Relaxed structures from a DFT study of MoO(NH3) adsorbed on Mo/N-terminated β-Mo2N(001)

They can include metastable forms and reference structures, such as a clean host or a free molecule. Learned potentials proposed many of the starting structures, and made any amorphous part.

A slab (H3Mo73N37O), relaxed in rev-vdW-DF2 with the first 72 atoms held:
114
Lattice="12.0037 0 0 -3.0009 9.0027 0 0 0 27.5" pbc="T T F"
Mo 1.511 1.5 6
Mo 7.512 1.5 6
Mo -1.49 4.501 6
Mo 4.511 4.501 6
Mo 1.51 7.502 6
Mo 7.512 7.502 6
N 0.01 0 6.094
N 6.012 0 6.094
N 3.011 3.001 6.094
N 9.013 3.001 6.094
N 0.01 6.002 6.094
N 6.012 6.002 6.094
Mo 4.511 1.5 6.189
Mo 10.513 1.5 6.189
Mo 1.511 4.501 6.189
Mo 7.512 4.501 6.189
Mo -1.49 7.502 6.189
Mo 4.511 7.502 6.189
Mo 3.011 0 7.997
Mo 9.013 0 7.997
Mo 0.01 3.001 7.997
Mo 6.012 3.001 7.997
Mo 3.011 6.002 7.997
Mo 9.013 6.002 7.997
N 1.511 1.5 8.091
N 7.512 1.5 8.091
N -1.49 4.501 8.091
N 4.511 4.501 8.091
N 1.51 7.502 8.091
N 7.512 7.502 8.091
Mo 0.01 0 8.185
Mo 6.012 0 8.185
Mo 3.011 3.001 8.185
Mo 9.013 3.001 8.185
Mo 0.01 6.002 8.185
Mo 6.012 6.002 8.185
Mo 4.511 1.5 9.993
Mo 10.513 1.5 9.993
Mo 1.511 4.501 9.993
Mo 7.512 4.501 9.993
Mo -1.49 7.502 9.993
Mo 4.511 7.502 9.993
N 3.011 0 10.088
N 9.013 0 10.088
N 0.01 3.001 10.088
N 6.012 3.001 10.088
N 3.011 6.002 10.088
N 9.013 6.002 10.088
Mo 1.511 1.5 10.182
Mo 7.512 1.5 10.182
Mo -1.49 4.501 10.182
Mo 4.511 4.501 10.182
Mo 1.51 7.502 10.182
Mo 7.512 7.502 10.182
Mo 0.01 0 11.99
Mo 6.012 0 11.99
Mo 3.011 3.001 11.99
Mo 9.013 3.001 11.99
Mo 0.01 6.002 11.99
Mo 6.012 6.002 11.99
N 4.511 1.5 12.084
N 10.513 1.5 12.084
N 1.511 4.501 12.084
N 7.512 4.501 12.084
N -1.49 7.502 12.084
N 4.511 7.502 12.084
Mo 3.011 0 12.178
Mo 9.013 0 12.178
Mo 0.01 3.001 12.178
Mo 6.012 3.001 12.178
Mo 3.011 6.002 12.178
Mo 9.013 6.002 12.178
N 11.996 0.015 14.035
N 8.997 3.025 14.049
N 6.009 6.005 14.05
N 6.016 -0.001 14.054
N 3.019 2.982 14.057
Mo -1.474 4.511 14.147
N 0.019 5.995 14.068
Mo 1.517 7.481 14.131
Mo 7.521 7.524 14.127
Mo 1.492 1.481 14.171
Mo 4.555 1.538 14.247
Mo 7.499 1.514 14.155
Mo 4.521 4.492 14.158
Mo -1.503 7.511 14.222
Mo 10.507 1.524 14.253
Mo 1.513 4.485 14.254
Mo 7.466 4.471 14.253
Mo 4.508 7.5 14.26
Mo 9.007 0.004 15.976
Mo 0.015 3.023 15.997
Mo 6.007 2.994 15.989
Mo 9.029 2.972 16.039
Mo 3.006 5.988 15.988
Mo 5.979 5.999 16.043
Mo 0.014 8.942 16.045
Mo 6.035 0.016 16.053
Mo 3.021 3.026 16.055
Mo 9.022 6.012 16.068
Mo -0.057 6.113 16.105
Mo -2.899 8.938 16.138
N 7.511 1.522 16.338
N 1.522 1.566 16.316
N -1.475 4.471 16.281
N 4.525 4.494 16.342
N 1.582 7.494 16.265
N 7.448 7.53 16.251
Mo -1.613 7.699 17.873
O 9.263 6.271 18.053
H 1.935 1.211 18.662
N 1.87 0.387 19.28
H 2.765 0.31 19.772
H 1.131 0.568 19.971

A slab (H3Mo73N37O), relaxed in rev-vdW-DF2 with the first 72 atoms held:
114
Lattice="12.0037 0 0 -3.0009 9.0027 0 0 0 27.5" pbc="T T F"
Mo 1.511 1.5 6
Mo 7.512 1.5 6
Mo -1.49 4.501 6
Mo 4.511 4.501 6
Mo 1.51 7.502 6
Mo 7.512 7.502 6
N 0.01 0 6.094
N 6.012 0 6.094
N 3.011 3.001 6.094
N 9.013 3.001 6.094
N 0.01 6.002 6.094
N 6.012 6.002 6.094
Mo 4.511 1.5 6.189
Mo 10.513 1.5 6.189
Mo 1.511 4.501 6.189
Mo 7.512 4.501 6.189
Mo -1.49 7.502 6.189
Mo 4.511 7.502 6.189
Mo 3.011 0 7.997
Mo 9.013 0 7.997
Mo 0.01 3.001 7.997
Mo 6.012 3.001 7.997
Mo 3.011 6.002 7.997
Mo 9.013 6.002 7.997
N 1.511 1.5 8.091
N 7.512 1.5 8.091
N -1.49 4.501 8.091
N 4.511 4.501 8.091
N 1.51 7.502 8.091
N 7.512 7.502 8.091
Mo 0.01 0 8.185
Mo 6.012 0 8.185
Mo 3.011 3.001 8.185
Mo 9.013 3.001 8.185
Mo 0.01 6.002 8.185
Mo 6.012 6.002 8.185
Mo 4.511 1.5 9.993
Mo 10.513 1.5 9.993
Mo 1.511 4.501 9.993
Mo 7.512 4.501 9.993
Mo -1.49 7.502 9.993
Mo 4.511 7.502 9.993
N 3.011 0 10.088
N 9.013 0 10.088
N 0.01 3.001 10.088
N 6.012 3.001 10.088
N 3.011 6.002 10.088
N 9.013 6.002 10.088
Mo 1.511 1.5 10.182
Mo 7.512 1.5 10.182
Mo -1.49 4.501 10.182
Mo 4.511 4.501 10.182
Mo 1.51 7.502 10.182
Mo 7.512 7.502 10.182
Mo 0.01 0 11.99
Mo 6.012 0 11.99
Mo 3.011 3.001 11.99
Mo 9.013 3.001 11.99
Mo 0.01 6.002 11.99
Mo 6.012 6.002 11.99
N 4.511 1.5 12.084
N 10.513 1.5 12.084
N 1.511 4.501 12.084
N 7.512 4.501 12.084
N -1.49 7.502 12.084
N 4.511 7.502 12.084
Mo 3.011 0 12.178
Mo 9.013 0 12.178
Mo 0.01 3.001 12.178
Mo 6.012 3.001 12.178
Mo 3.011 6.002 12.178
Mo 9.013 6.002 12.178
N 0.008 0 14.046
N 6.009 0.008 14.049
N 6.018 6 14.039
Mo 7.538 7.471 14.03
Mo 7.48 1.526 14.124
N 2.994 3.009 14.06
N 9.016 2.993 14.054
N 0.009 6.003 14.062
Mo 1.493 1.505 14.169
Mo 10.585 1.57 14.228
Mo -1.489 4.488 14.163
Mo 4.497 4.539 14.158
Mo 4.466 7.442 14.238
Mo 1.531 7.505 14.168
Mo 4.522 1.521 14.257
Mo 1.492 4.496 14.264
Mo 7.494 4.499 14.266
Mo -1.5 7.494 14.258
Mo 0.058 0.029 16.048
Mo 3.01 0.013 15.978
Mo 0.003 3.003 15.991
Mo 6.002 3.003 15.989
Mo 9.015 6.013 15.964
Mo 3.026 6.053 16.043
Mo 3.023 2.974 16.05
Mo 9.033 3.033 16.052
Mo -0.022 6.011 16.055
N 7.567 7.492 16.144
Mo 3.028 8.883 16.106
Mo 5.989 8.96 16.1
Mo 5.927 5.991 16.161
N 7.476 1.579 16.256
N -1.476 4.499 16.349
N 4.462 4.479 16.306
N 1.448 7.498 16.323
N 1.518 1.522 16.354
Mo 4.848 8.056 17.907
O 5.693 6.411 18.094
H 7.539 1.597 18.674
N 7.734 0.799 19.3
H 8.627 0.991 19.768
H 6.993 0.768 20.007

A slab (H3Mo73N37O), relaxed in rev-vdW-DF2 with the first 72 atoms held:
114
Lattice="12.0037 0 0 -3.0009 9.0027 0 0 0 27.5" pbc="T T F"
Mo 1.511 1.5 6
Mo 7.512 1.5 6
Mo -1.49 4.501 6
Mo 4.511 4.501 6
Mo 1.51 7.502 6
Mo 7.512 7.502 6
N 0.01 0 6.094
N 6.012 0 6.094
N 3.011 3.001 6.094
N 9.013 3.001 6.094
N 0.01 6.002 6.094
N 6.012 6.002 6.094
Mo 4.511 1.5 6.189
Mo 10.513 1.5 6.189
Mo 1.511 4.501 6.189
Mo 7.512 4.501 6.189
Mo -1.49 7.502 6.189
Mo 4.511 7.502 6.189
Mo 3.011 0 7.997
Mo 9.013 0 7.997
Mo 0.01 3.001 7.997
Mo 6.012 3.001 7.997
Mo 3.011 6.002 7.997
Mo 9.013 6.002 7.997
N 1.511 1.5 8.091
N 7.512 1.5 8.091
N -1.49 4.501 8.091
N 4.511 4.501 8.091
N 1.51 7.502 8.091
N 7.512 7.502 8.091
Mo 0.01 0 8.185
Mo 6.012 0 8.185
Mo 3.011 3.001 8.185
Mo 9.013 3.001 8.185
Mo 0.01 6.002 8.185
Mo 6.012 6.002 8.185
Mo 4.511 1.5 9.993
Mo 10.513 1.5 9.993
Mo 1.511 4.501 9.993
Mo 7.512 4.501 9.993
Mo -1.49 7.502 9.993
Mo 4.511 7.502 9.993
N 3.011 0 10.088
N 9.013 0 10.088
N 0.01 3.001 10.088
N 6.012 3.001 10.088
N 3.011 6.002 10.088
N 9.013 6.002 10.088
Mo 1.511 1.5 10.182
Mo 7.512 1.5 10.182
Mo -1.49 4.501 10.182
Mo 4.511 4.501 10.182
Mo 1.51 7.502 10.182
Mo 7.512 7.502 10.182
Mo 0.01 0 11.99
Mo 6.012 0 11.99
Mo 3.011 3.001 11.99
Mo 9.013 3.001 11.99
Mo 0.01 6.002 11.99
Mo 6.012 6.002 11.99
N 4.511 1.5 12.084
N 10.513 1.5 12.084
N 1.511 4.501 12.084
N 7.512 4.501 12.084
N -1.49 7.502 12.084
N 4.511 7.502 12.084
Mo 3.011 0 12.178
Mo 9.013 0 12.178
Mo 0.01 3.001 12.178
Mo 6.012 3.001 12.178
Mo 3.011 6.002 12.178
Mo 9.013 6.002 12.178
N 11.992 0.021 14.047
N -0.005 6.001 14.035
Mo 1.497 1.527 14.114
N 3.016 3 14.05
N 9.009 3.005 14.069
Mo 4.535 4.434 14.131
N 6.017 6.002 14.055
Mo 1.521 7.481 14.144
N 3.014 8.993 14.053
Mo 7.521 1.485 14.161
Mo -1.45 4.475 14.185
Mo 1.458 4.483 14.232
Mo -1.5 7.537 14.238
Mo 7.517 7.505 14.161
Mo 4.584 7.582 14.222
Mo 4.509 1.513 14.259
Mo 10.494 1.5 14.271
Mo 7.489 4.493 14.263
Mo 9.018 0.004 15.991
Mo 6.028 3.005 16.002
Mo 3.06 6.008 16.02
Mo 8.998 6.006 15.987
Mo 0.017 8.976 15.971
Mo 8.992 8.953 16.041
Mo 6.014 0.05 16.051
Mo 0.119 3.04 16.081
Mo 8.98 3.013 16.063
Mo 2.899 3.065 16.115
Mo -0.115 5.968 16.108
Mo 5.993 6.029 16.05
N 1.505 1.408 16.2
N 4.579 4.461 16.288
N 1.517 7.545 16.271
N 7.493 7.494 16.347
N 7.532 1.488 16.351
N 10.433 4.473 16.354
O 1.659 3.422 17.84
Mo 1.594 5.28 17.759
H 1.631 7.721 18.857
N 1.724 6.825 19.359
H 2.63 6.839 19.84
H 0.978 6.784 20.061

A slab (H3Mo73N37O), relaxed in rev-vdW-DF2 with the first 72 atoms held:
114
Lattice="12.0037 0 0 -3.0009 9.0027 0 0 0 27.5" pbc="T T F"
Mo 1.511 1.5 6
Mo 7.512 1.5 6
Mo -1.49 4.501 6
Mo 4.511 4.501 6
Mo 1.51 7.502 6
Mo 7.512 7.502 6
N 0.01 0 6.094
N 6.012 0 6.094
N 3.011 3.001 6.094
N 9.013 3.001 6.094
N 0.01 6.002 6.094
N 6.012 6.002 6.094
Mo 4.511 1.5 6.189
Mo 10.513 1.5 6.189
Mo 1.511 4.501 6.189
Mo 7.512 4.501 6.189
Mo -1.49 7.502 6.189
Mo 4.511 7.502 6.189
Mo 3.011 0 7.997
Mo 9.013 0 7.997
Mo 0.01 3.001 7.997
Mo 6.012 3.001 7.997
Mo 3.011 6.002 7.997
Mo 9.013 6.002 7.997
N 1.511 1.5 8.091
N 7.512 1.5 8.091
N -1.49 4.501 8.091
N 4.511 4.501 8.091
N 1.51 7.502 8.091
N 7.512 7.502 8.091
Mo 0.01 0 8.185
Mo 6.012 0 8.185
Mo 3.011 3.001 8.185
Mo 9.013 3.001 8.185
Mo 0.01 6.002 8.185
Mo 6.012 6.002 8.185
Mo 4.511 1.5 9.993
Mo 10.513 1.5 9.993
Mo 1.511 4.501 9.993
Mo 7.512 4.501 9.993
Mo -1.49 7.502 9.993
Mo 4.511 7.502 9.993
N 3.011 0 10.088
N 9.013 0 10.088
N 0.01 3.001 10.088
N 6.012 3.001 10.088
N 3.011 6.002 10.088
N 9.013 6.002 10.088
Mo 1.511 1.5 10.182
Mo 7.512 1.5 10.182
Mo -1.49 4.501 10.182
Mo 4.511 4.501 10.182
Mo 1.51 7.502 10.182
Mo 7.512 7.502 10.182
Mo 0.01 0 11.99
Mo 6.012 0 11.99
Mo 3.011 3.001 11.99
Mo 9.013 3.001 11.99
Mo 0.01 6.002 11.99
Mo 6.012 6.002 11.99
N 4.511 1.5 12.084
N 10.513 1.5 12.084
N 1.511 4.501 12.084
N 7.512 4.501 12.084
N -1.49 7.502 12.084
N 4.511 7.502 12.084
Mo 3.011 0 12.178
Mo 9.013 0 12.178
Mo 0.01 3.001 12.178
Mo 6.012 3.001 12.178
Mo 3.011 6.002 12.178
Mo 9.013 6.002 12.178
N 11.995 0.015 14.04
Mo 1.538 1.476 14.038
N 3.01 2.995 14.036
N 0.002 6.007 14.049
N 9.01 3.009 14.055
Mo -1.513 4.535 14.118
N 6.011 6.007 14.063
N 3.016 8.998 14.063
Mo 10.433 1.439 14.228
Mo 7.519 1.503 14.168
Mo 1.57 4.541 14.238
Mo 4.488 4.504 14.162
Mo 1.514 7.478 14.165
Mo 7.495 7.525 14.16
Mo 4.492 1.502 14.264
Mo 7.519 4.513 14.267
Mo -1.492 7.513 14.251
Mo 4.528 7.521 14.266
Mo 9.002 0.02 15.993
Mo 6.016 3.006 15.976
Mo 2.968 5.972 16.041
Mo 9.001 6.014 15.993
Mo -0.017 8.994 15.964
Mo 8.989 8.955 16.039
Mo 5.995 0.029 16.05
Mo 0.049 3.033 16.105
Mo 8.975 2.983 16.058
Mo 0.137 5.997 16.102
Mo 6.04 6.005 16.06
N 1.508 1.448 16.156
Mo 3.012 3.082 16.16
N 10.433 4.546 16.24
N 4.558 4.527 16.301
N 7.476 7.524 16.348
N 1.534 7.552 16.33
N 7.495 1.497 16.356
Mo 0.964 4.174 17.909
O 2.601 3.314 18.096
H 10.418 4.502 18.656
N -0.788 4.33 19.289
H -0.98 3.455 19.789
H -0.76 5.096 19.97

A slab (H3Mo73N37O), relaxed in rev-vdW-DF2 with the first 72 atoms held:
114
Lattice="12.0037 0 0 -3.0009 9.0027 0 0 0 27.5" pbc="T T F"
Mo 1.511 1.5 6
Mo 7.512 1.5 6
Mo -1.49 4.501 6
Mo 4.511 4.501 6
Mo 1.51 7.502 6
Mo 7.512 7.502 6
N 0.01 0 6.094
N 6.012 0 6.094
N 3.011 3.001 6.094
N 9.013 3.001 6.094
N 0.01 6.002 6.094
N 6.012 6.002 6.094
Mo 4.511 1.5 6.189
Mo 10.513 1.5 6.189
Mo 1.511 4.501 6.189
Mo 7.512 4.501 6.189
Mo -1.49 7.502 6.189
Mo 4.511 7.502 6.189
Mo 3.011 0 7.997
Mo 9.013 0 7.997
Mo 0.01 3.001 7.997
Mo 6.012 3.001 7.997
Mo 3.011 6.002 7.997
Mo 9.013 6.002 7.997
N 1.511 1.5 8.091
N 7.512 1.5 8.091
N -1.49 4.501 8.091
N 4.511 4.501 8.091
N 1.51 7.502 8.091
N 7.512 7.502 8.091
Mo 0.01 0 8.185
Mo 6.012 0 8.185
Mo 3.011 3.001 8.185
Mo 9.013 3.001 8.185
Mo 0.01 6.002 8.185
Mo 6.012 6.002 8.185
Mo 4.511 1.5 9.993
Mo 10.513 1.5 9.993
Mo 1.511 4.501 9.993
Mo 7.512 4.501 9.993
Mo -1.49 7.502 9.993
Mo 4.511 7.502 9.993
N 3.011 0 10.088
N 9.013 0 10.088
N 0.01 3.001 10.088
N 6.012 3.001 10.088
N 3.011 6.002 10.088
N 9.013 6.002 10.088
Mo 1.511 1.5 10.182
Mo 7.512 1.5 10.182
Mo -1.49 4.501 10.182
Mo 4.511 4.501 10.182
Mo 1.51 7.502 10.182
Mo 7.512 7.502 10.182
Mo 0.01 0 11.99
Mo 6.012 0 11.99
Mo 3.011 3.001 11.99
Mo 9.013 3.001 11.99
Mo 0.01 6.002 11.99
Mo 6.012 6.002 11.99
N 4.511 1.5 12.084
N 10.513 1.5 12.084
N 1.511 4.501 12.084
N 7.512 4.501 12.084
N -1.49 7.502 12.084
N 4.511 7.502 12.084
Mo 3.011 0 12.178
Mo 9.013 0 12.178
Mo 0.01 3.001 12.178
Mo 6.012 3.001 12.178
Mo 3.011 6.002 12.178
Mo 9.013 6.002 12.178
N 0.011 0 14.046
Mo 1.485 1.532 14.031
N 3.005 3.003 14.038
N 3.014 8.995 14.049
N 9.014 3 14.062
N 0.007 6.01 14.054
N 6.029 5.994 14.06
Mo 1.543 7.476 14.125
Mo 7.492 1.498 14.168
Mo 4.556 1.56 14.239
Mo -1.492 4.514 14.163
Mo 4.525 4.464 14.158
Mo -1.562 7.432 14.228
Mo 7.53 7.497 14.169
Mo 10.523 1.509 14.258
Mo 1.529 4.504 14.266
Mo 7.531 4.507 14.264
Mo 4.5 7.481 14.257
Mo 5.997 2.95 16.043
Mo 0.008 2.99 15.965
Mo 3.021 6 15.989
Mo 9.02 6 15.991
Mo 6.013 8.99 15.978
Mo 8.965 8.973 16.048
Mo 3.035 0.044 16.101
Mo 5.996 0.12 16.105
N 1.455 1.51 16.146
Mo 9.045 2.992 16.055
Mo -0.01 5.969 16.052
Mo 6 6.028 16.05
Mo 3.095 3.012 16.161
N 7.575 1.505 16.323
N 4.56 4.523 16.305
N 10.499 4.504 16.349
N 1.547 7.424 16.257
N 7.505 7.481 16.354
Mo 4.177 0.95 17.907
O 3.329 2.593 18.094
H 1.484 7.409 18.662
N 1.308 8.205 19.295
H 0.426 8.015 19.784
H 2.066 8.23 19.984
